Relaxed structures from a DFT study of interstitial Cl at the Cd core of the 30° Shockley partial in CdTe (F-43m)

They can include metastable forms and reference structures, such as a clean host or a free molecule. Learned potentials proposed many of the starting structures, and made any amorphous part.

The defect in the dipole's cell (Cd288ClTe288, charge +1), relaxed in r2SCAN:
577
Lattice="24.8616 -22.7179 1.0841 23.4425 22.7179 -1.3517 0 0 18.5481" pbc="T T T"
Cd 33.169 11.823 -0.651
Cd 17.09 11.784 -0.563
Te 27.877 7.07 -0.471
Cd 22.48 7.998 -0.467
Cd 30.546 8.019 -0.54
Te 22.47 10.841 -0.491
Te 30.507 10.853 -0.545
Cd 25.148 11.793 -0.488
Te 17.125 14.636 -0.548
Cd 19.814 15.578 -0.46
Cd 27.843 15.595 -0.485
Te 25.169 14.635 -0.446
Te 19.887 18.425 -0.361
Te 27.9 18.435 -0.385
Cd 22.579 19.387 -0.336
Cd 31.09 -3.299 0.067
Te 36.614 -4.144 0.166
Cd 36.596 -7.016 0.297
Cd 14.974 -3.347 0.33
Te 17.756 -8.056 0.352
Cd 12.397 -7.167 0.626
Te 12.359 -4.353 0.74
Cd 39.341 -3.361 0.653
Te 9.716 -8.072 0.762
Cd 7.13 -3.319 0.897
Te 47.629 -0.489 0.902
Cd 44.957 0.458 0.94
Te 7.278 -0.475 1.07
Cd 4.625 0.507 1.115
Te 39.791 -0.57 1.21
Te 4.89 3.335 1.343
Cd 7.59 4.278 1.369
Cd 39.951 4.372 1.391
Te 7.658 7.121 1.445
Te 39.939 7.183 1.436
Cd 10.364 8.02 1.542
Te 13.122 3.204 1.633
Cd 34.558 8.061 1.582
Te 34.528 10.888 1.645
Cd 13.064 11.829 1.618
Te 15.76 7.072 1.712
Cd 37.397 0.745 1.807
Te 37.283 3.551 1.817
Cd 15.77 4.225 1.772
Cd 31.984 4.227 1.798
Te 31.908 7.065 1.761
Cd 18.448 8.001 1.8
Cd 26.517 8.012 1.839
Te 18.444 10.849 1.763
Te 26.492 10.851 1.828
Cd 21.127 11.791 1.823
Cd 29.165 11.805 1.773
Te 29.17 14.642 1.825
Te 21.234 3.291 1.899
Te 29.321 3.281 1.922
Cd 23.914 4.228 1.929
Te 23.841 7.067 1.854
Te 21.158 14.636 1.856
Cd 23.84 15.589 1.875
Cd 26.592 19.408 1.944
Te 23.913 18.432 1.973
Te 18.748 -0.496 2.088
Te 26.859 -0.489 2.128
Cd 13.639 0.387 2.128
Cd 29.533 0.447 2.066
Cd 21.421 0.459 2.087
Te 34.897 -0.479 2.188
Cd 27.044 -3.321 2.335
Te 24.367 -4.254 2.35
Te 32.491 -4.25 2.397
Cd 18.987 -3.32 2.401
Te 21.714 -19.424 2.534
Cd 24.392 -18.451 2.463
Te 24.474 -15.613 2.544
Cd 27.155 -14.658 2.512
Te 27.178 -11.816 2.52
Cd 29.861 -10.874 2.532
Te 21.778 -8.03 2.533
Te 29.849 -8.028 2.472
Cd 24.453 -7.091 2.466
Cd 32.536 -7.101 2.523
Cd 35.178 -3.306 2.467
Cd 19.176 -14.622 2.645
Te 35.244 -11.842 2.606
Cd 21.822 -10.862 2.572
Te 37.942 -8.025 2.626
Te 16.35 -4.303 2.61
Te 19.146 -11.798 2.684
Cd 16.41 -7.129 2.677
Cd 13.765 -10.908 2.86
Te 13.752 -8.086 2.923
Cd 40.651 -7.167 2.869
Te 40.72 -4.318 2.964
Cd 8.396 -7.113 3.089
Cd 43.422 -3.374 3.06
Cd 11.088 -3.298 3.076
Te 8.426 -4.282 3.201
Te 11.158 -0.478 3.262
Te 43.749 -0.542 3.321
Cd 41.164 0.509 3.449
Cd 8.555 0.571 3.383
Te 3.351 -0.469 3.459
Cd 0.677 0.477 3.496
Te 41.239 3.327 3.684
Te 8.953 3.368 3.691
Cd 38.586 8.095 3.761
Cd 11.705 4.245 3.861
Te 11.699 7.089 3.885
Cd 35.831 4.483 4.042
Te 35.878 7.269 3.965
Cd 14.397 8.003 4.024
Te 14.405 10.862 3.953
Cd 33.174 11.827 3.965
Te 17.206 3.306 4.105
Te 19.811 7.085 4.131
Cd 30.543 8.025 4.066
Te 22.475 10.857 4.144
Te 30.511 10.859 4.081
Cd 17.098 11.772 4.087
Cd 25.154 11.805 4.145
Te 17.137 14.623 4.106
Cd 27.849 15.607 4.148
Te 33.276 3.32 4.178
Cd 19.884 4.25 4.208
Cd 27.946 4.235 4.218
Te 27.874 7.071 4.155
Cd 22.494 8.017 4.168
Te 25.174 14.645 4.189
Cd 19.827 15.557 4.187
Te 25.277 3.29 4.256
Te 19.902 18.403 4.292
Te 27.91 18.447 4.252
Cd 22.591 19.369 4.307
Te 22.789 -0.482 4.422
Te 30.822 -0.504 4.449
Cd 25.464 0.458 4.413
Cd 33.443 0.497 4.406
Te 14.928 -0.507 4.548
Cd 17.545 0.506 4.452
Te 20.336 -4.257 4.727
Te 28.411 -4.258 4.666
Cd 23.002 -3.31 4.656
Cd 31.099 -3.334 4.695
Te 25.73 -19.403 4.775
Cd 28.417 -18.442 4.755
Te 28.499 -15.6 4.828
Cd 25.835 -10.871 4.838
Te 25.805 -8.032 4.787
Cd 20.425 -7.091 4.849
Cd 28.484 -7.098 4.783
Te 36.631 -4.193 4.814
Cd 20.468 -18.435 4.883
Cd 31.19 -14.659 4.857
Cd 23.158 -14.649 4.87
Te 23.157 -11.814 4.888
Te 31.216 -11.811 4.854
Cd 33.911 -10.888 4.926
Te 33.916 -8.026 4.853
Cd 36.602 -7.067 4.935
Cd 15.023 -3.31 4.925
Te 20.484 -15.604 4.957
Cd 17.797 -10.868 5.009
Te 17.759 -8.041 4.997
Te 15.123 -11.801 5.174
Cd 12.409 -7.146 5.247
Te 12.406 -4.325 5.34
Cd 39.343 -3.378 5.264
Te 9.729 -8.063 5.39
Cd 7.139 -3.295 5.529
Te 47.679 -0.508 5.557
Cd 45.039 0.472 5.65
Te 39.623 -0.509 5.658
Cd 12.462 0.391 5.677
Te 7.372 -0.458 5.751
Cd 4.697 0.495 5.794
Te 4.904 3.331 5.986
Cd 7.607 4.271 6.021
Cd 39.97 4.364 5.997
Te 7.667 7.115 6.1
Te 39.928 7.17 6.071
Cd 37.229 0.765 6.179
Te 13.017 3.199 6.167
Cd 10.378 7.998 6.23
Te 37.262 3.517 6.297
Te 15.732 6.999 6.347
Cd 34.502 8.147 6.286
Te 34.514 10.957 6.301
Cd 13.065 11.826 6.261
Cd 15.73 4.122 6.38
Te 31.871 7.115 6.408
Cd 18.413 7.963 6.445
Te 18.437 10.817 6.409
Cd 29.167 11.816 6.399
Te 21.241 3.296 6.542
Cd 31.899 4.288 6.458
Te 23.845 7.076 6.49
Cd 26.52 8.023 6.467
Te 26.495 10.86 6.46
Cd 21.121 11.765 6.469
Te 21.16 14.613 6.505
Te 29.176 14.652 6.457
Cd 23.84 15.571 6.519
Te 29.267 3.292 6.563
Cd 23.916 4.239 6.563
Te 23.912 18.414 6.62
Cd 26.589 19.388 6.585
Te 34.848 -0.501 6.74
Cd 21.47 0.469 6.749
Cd 29.456 0.464 6.737
Te 18.814 -0.501 6.788
Te 26.8 -0.495 6.758
Te 24.359 -4.26 6.979
Te 32.489 -4.246 7.04
Cd 18.983 -3.336 7.046
Cd 27.035 -3.325 6.97
Cd 24.43 -18.442 7.111
Cd 27.163 -14.65 7.147
Te 29.85 -8.024 7.109
Cd 24.449 -7.096 7.102
Cd 35.188 -3.356 7.091
Te 21.756 -19.415 7.198
Te 24.484 -15.605 7.183
Te 27.18 -11.81 7.158
Cd 21.82 -10.865 7.21
Cd 29.863 -10.87 7.165
Te 21.773 -8.031 7.168
Cd 32.538 -7.102 7.157
Cd 19.172 -14.631 7.282
Te 35.248 -11.856 7.257
Te 19.144 -11.806 7.319
Te 37.949 -8.029 7.273
Cd 16.408 -7.099 7.316
Te 16.333 -4.277 7.257
Cd 13.766 -10.877 7.499
Cd 40.65 -7.138 7.497
Te 13.747 -8.057 7.561
Te 40.714 -4.278 7.59
Cd 8.403 -7.101 7.715
Cd 43.428 -3.359 7.691
Cd 11.124 -3.343 7.679
Te 8.442 -4.269 7.831
Te 43.629 -0.512 7.922
Cd 41.001 0.505 7.982
Te 11.395 -0.561 8.054
Te 3.335 -0.487 8.082
Cd 8.709 0.496 8.106
Cd 0.682 0.484 8.151
Te 8.97 3.314 8.343
Te 41.205 3.315 8.303
Cd 38.575 8.093 8.398
Cd 11.735 4.091 8.531
Te 11.718 6.981 8.541
Cd 35.829 4.412 8.592
Te 35.88 7.213 8.574
Cd 14.387 7.982 8.649
Te 14.406 10.842 8.585
Cd 33.147 11.863 8.621
Te 17.15 3.273 8.748
Cd 30.508 8.054 8.72
Te 30.493 10.882 8.724
Cd 17.093 11.78 8.716
Te 17.13 14.634 8.733
Te 33.246 3.334 8.787
Cd 19.846 4.205 8.844
Te 19.8 7.05 8.767
Te 27.852 7.086 8.797
Cd 22.484 7.993 8.81
Te 22.475 10.837 8.788
Cd 25.154 11.787 8.789
Te 25.175 14.629 8.833
Cd 19.823 15.566 8.819
Cd 27.85 15.59 8.791
Te 25.256 3.291 8.897
Cd 27.911 4.256 8.866
Te 19.899 18.413 8.923
Te 27.905 18.43 8.894
Cd 22.59 19.378 8.943
Te 14.675 -0.596 9.027
Cd 17.36 0.453 9.027
Cd 33.435 0.524 9.002
Te 22.79 -0.499 9.079
Te 30.816 -0.501 9.066
Cd 25.442 0.463 9.056
Te 28.403 -4.26 9.302
Cd 23.005 -3.329 9.293
Cd 31.087 -3.334 9.342
Te 25.744 -19.401 9.426
Cd 28.428 -18.435 9.391
Te 25.801 -8.034 9.425
Cd 28.482 -7.102 9.421
Te 20.339 -4.269 9.368
Cd 20.445 -18.441 9.519
Te 28.495 -15.595 9.465
Cd 23.154 -14.656 9.508
Cd 31.179 -14.644 9.489
Te 23.154 -11.819 9.526
Te 31.214 -11.8 9.49
Cd 25.833 -10.875 9.477
Te 33.913 -8.014 9.49
Cd 20.421 -7.101 9.49
Te 36.624 -4.191 9.454
Te 20.475 -15.61 9.595
Cd 17.793 -10.877 9.643
Cd 33.906 -10.87 9.555
Te 17.754 -8.05 9.625
Cd 36.602 -7.067 9.575
Cd 14.975 -3.34 9.604
Te 15.115 -11.806 9.805
Cd 12.398 -7.157 9.9
Cd 39.334 -3.368 9.905
Te 9.709 -8.039 10.035
Te 12.36 -4.344 10.014
Cd 7.136 -3.323 10.173
Te 47.64 -0.497 10.188
Te 7.288 -0.479 10.35
Te 39.593 -0.502 10.276
Cd 44.979 0.464 10.251
Cd 4.638 0.505 10.404
Te 4.895 3.333 10.626
Cd 7.594 4.277 10.646
Cd 39.953 4.358 10.632
Te 7.66 7.119 10.72
Te 39.919 7.166 10.704
Cd 37.203 0.767 10.836
Cd 10.366 8.017 10.815
Te 13.124 3.205 10.908
Te 37.24 3.521 10.877
Cd 34.499 8.147 10.88
Te 34.511 10.956 10.923
Cd 13.07 11.811 10.893
Cd 15.773 4.225 11.048
Te 15.762 7.072 10.989
Te 31.864 7.127 11.034
Te 18.446 10.85 11.042
Cd 31.875 4.306 11.087
Te 23.842 7.064 11.136
Cd 18.451 8.001 11.077
Cd 26.516 8.012 11.131
Te 26.493 10.85 11.11
Cd 21.131 11.789 11.102
Cd 29.164 11.808 11.062
Te 21.161 14.635 11.14
Te 29.172 14.644 11.107
Te 21.233 3.288 11.18
Te 29.249 3.296 11.189
Cd 23.913 4.225 11.219
Cd 23.844 15.586 11.153
Cd 26.595 19.403 11.222
Te 34.814 -0.513 11.31
Cd 29.394 0.468 11.33
Te 23.915 18.429 11.257
Te 18.747 -0.496 11.366
Te 26.759 -0.51 11.389
Cd 13.644 0.389 11.406
Cd 21.421 0.457 11.37
Te 24.351 -4.268 11.623
Cd 27.028 -3.337 11.612
Te 29.846 -8.03 11.748
Cd 24.443 -7.103 11.74
Te 32.48 -4.252 11.68
Cd 35.177 -3.365 11.74
Cd 18.987 -3.319 11.676
Te 21.741 -19.423 11.827
Cd 24.418 -18.448 11.751
Te 24.477 -15.611 11.823
Cd 27.159 -14.658 11.789
Te 27.177 -11.816 11.796
Cd 21.814 -10.872 11.847
Cd 29.861 -10.876 11.808
Te 21.769 -8.039 11.807
Cd 32.534 -7.109 11.804
Cd 19.162 -14.633 11.921
Te 35.245 -11.845 11.877
Te 37.952 -8.044 11.903
Te 16.349 -4.298 11.884
Te 19.137 -11.808 11.956
Cd 16.412 -7.124 11.953
Cd 13.767 -10.895 12.14
Cd 40.646 -7.137 12.132
Te 13.752 -8.075 12.198
Te 40.705 -4.279 12.223
Cd 43.418 -3.36 12.325
Cd 8.398 -7.111 12.379
Cd 11.091 -3.297 12.354
Te 8.429 -4.281 12.482
Te 11.164 -0.478 12.541
Te 43.614 -0.516 12.547
Cd 40.983 0.483 12.625
Te 3.346 -0.473 12.74
Cd 8.561 0.57 12.663
Cd 0.673 0.473 12.788
Te 41.196 3.302 12.925
Te 8.956 3.367 12.968
Cd 38.581 8.087 13.044
Cd 11.708 4.246 13.136
Cd 35.795 4.488 13.148
Te 11.701 7.09 13.159
Te 35.866 7.272 13.187
Te 14.406 10.864 13.234
Cd 14.398 8.004 13.3
Cd 33.175 11.826 13.281
Te 17.209 3.307 13.383
Te 33.23 3.352 13.387
Te 19.814 7.084 13.409
Te 27.874 7.067 13.445
Cd 30.539 8.031 13.387
Te 22.478 10.855 13.424
Te 30.51 10.864 13.372
Cd 17.095 11.79 13.356
Cd 25.156 11.803 13.429
Te 17.127 14.643 13.372
Cd 27.85 15.604 13.432
Cd 33.264 0.539 13.471
Te 25.278 3.285 13.547
Cd 19.888 4.248 13.491
Cd 27.947 4.231 13.539
Cd 22.498 8.014 13.452
Te 25.175 14.643 13.469
Cd 19.818 15.577 13.459
Te 27.912 18.445 13.532
Te 19.882 18.423 13.566
Cd 22.575 19.38 13.577
Te 22.785 -0.485 13.71
Te 30.693 -0.526 13.662
Cd 17.551 0.506 13.734
Cd 25.462 0.454 13.725
Te 14.933 -0.506 13.828
Te 28.394 -4.271 13.941
Cd 22.999 -3.314 13.933
Cd 28.417 -18.445 14.037
Te 20.333 -4.261 14.002
Cd 31.081 -3.341 13.984
Te 25.731 -19.408 14.068
Cd 20.428 -18.45 14.15
Te 28.497 -15.604 14.105
Cd 23.14 -14.66 14.143
Cd 31.189 -14.665 14.132
Te 31.213 -11.818 14.129
Cd 25.825 -10.882 14.113
Te 25.792 -8.043 14.062
Te 33.913 -8.038 14.128
Cd 20.422 -7.096 14.125
Cd 28.471 -7.11 14.058
Te 36.643 -4.221 14.069
Te 20.465 -15.617 14.23
Te 23.146 -11.824 14.163
Cd 33.91 -10.898 14.199
Cd 36.603 -7.088 14.205
Cd 15.025 -3.309 14.203
Cd 17.794 -10.874 14.285
Te 17.757 -8.046 14.271
Te 15.12 -11.808 14.446
Cd 12.41 -7.146 14.528
Cd 39.34 -3.328 14.538
Te 12.408 -4.325 14.618
Te 9.731 -8.063 14.68
Cd 7.14 -3.297 14.81
Te 47.6 -0.494 14.815
Te 39.549 -0.485 14.892
Cd 44.934 0.463 14.894
Te 7.372 -0.46 15.029
Cd 12.465 0.392 14.957
Cd 4.697 0.492 15.071
Cd 39.892 4.328 15.239
Cd 37.042 0.695 15.303
Te 4.906 3.328 15.265
Cd 7.607 4.271 15.297
Te 39.918 7.147 15.342
Te 13.018 3.2 15.443
Te 37.196 3.509 15.351
Te 7.666 7.113 15.375
Cd 10.378 7.998 15.504
Cd 13.061 11.833 15.54
Te 15.731 7.002 15.623
Cd 34.557 8.065 15.595
Te 34.53 10.892 15.582
Te 34.611 -0.632 15.679
Cd 15.73 4.125 15.655
Te 31.9 7.079 15.69
Cd 18.41 7.97 15.716
Te 18.433 10.825 15.676
Te 26.498 10.855 15.743
Cd 21.116 11.775 15.74
Cd 29.17 11.811 15.695
Te 29.177 14.648 15.74
Te 21.249 3.294 15.824
Cd 31.969 4.246 15.786
Te 23.851 7.072 15.772
Cd 26.527 8.017 15.762
Te 21.152 14.623 15.773
Cd 23.832 15.581 15.79
Te 29.315 3.273 15.851
Cd 23.926 4.234 15.859
Te 23.902 18.424 15.887
Cd 26.58 19.393 15.856
Cd 21.481 0.467 16.042
Te 18.823 -0.502 16.069
Te 26.839 -0.49 16.05
Cd 29.521 0.44 16.075
Te 24.359 -4.26 16.254
Te 32.454 -4.289 16.315
Cd 35.152 -3.386 16.319
Cd 18.983 -3.338 16.323
Cd 27.034 -3.321 16.25
Cd 24.386 -18.452 16.386
Cd 27.147 -14.662 16.421
Te 27.167 -11.822 16.432
Cd 29.851 -10.889 16.44
Te 21.771 -8.036 16.443
Te 29.831 -8.046 16.382
Cd 24.446 -7.097 16.378
Cd 32.518 -7.134 16.434
Te 21.707 -19.422 16.472
Te 24.466 -15.616 16.456
Te 35.247 -11.857 16.531
Cd 21.813 -10.87 16.486
Te 16.335 -4.283 16.533
Cd 19.153 -14.642 16.56
Te 19.139 -11.815 16.593
Te 37.943 -8.022 16.555
Cd 16.407 -7.106 16.592
Cd 13.764 -10.893 16.779
Te 13.748 -8.071 16.837
Cd 40.641 -7.12 16.768
Te 40.697 -4.264 16.863
Cd 8.404 -7.106 17.004
Cd 11.124 -3.346 16.956
Cd 43.405 -3.319 16.966
Te 8.443 -4.274 17.111
Te 43.54 -0.478 17.187
Te 11.394 -0.563 17.33
Te 3.307 -0.482 17.346
Cd 40.837 0.472 17.315
Cd 0.646 0.481 17.396
Cd 8.71 0.497 17.381
Te 8.972 3.314 17.618
Te 41.114 3.301 17.573
Cd 38.555 8.065 17.673
Cd 11.735 4.094 17.806
Te 11.717 6.983 17.816
Cl 36.945 0.91 17.857
Cd 36.027 4.17 17.88
Te 35.92 7.054 17.853
Cd 14.385 7.988 17.924
Te 14.402 10.848 17.862
Te 17.148 3.272 18.021
Te 19.797 7.053 18.037
Te 33.359 3.249 18.059
Cd 19.843 4.208 18.116
Cd 33.751 0.424 18.195
Te 25.292 3.289 18.18
Cd 27.961 4.235 18.155
Te 14.675 -0.602 18.3
Cd 17.357 0.451 18.299
Te 22.825 -0.491 18.364
Te 30.979 -0.472 18.356
Cd 25.49 0.458 18.358
Te 20.345 -4.267 18.643
Te 28.413 -4.254 18.576
Cd 23.011 -3.323 18.57
Te 25.727 -19.404 18.691
Cd 28.412 -18.437 18.66
Te 28.49 -15.598 18.736
Te 25.802 -8.034 18.699
Cd 28.484 -7.095 18.696
Cd 20.356 -18.467 18.789
Cd 23.136 -14.666 18.781
Cd 31.175 -14.645 18.763
Te 23.149 -11.826 18.799
Te 31.214 -11.801 18.764
Cd 25.827 -10.876 18.752
Cd 33.908 -10.868 18.83
Te 33.919 -8.013 18.763
Cd 20.421 -7.101 18.765
Te 20.46 -15.628 18.867
Cd 17.788 -10.886 18.918
Te 15.116 -11.829 19.079
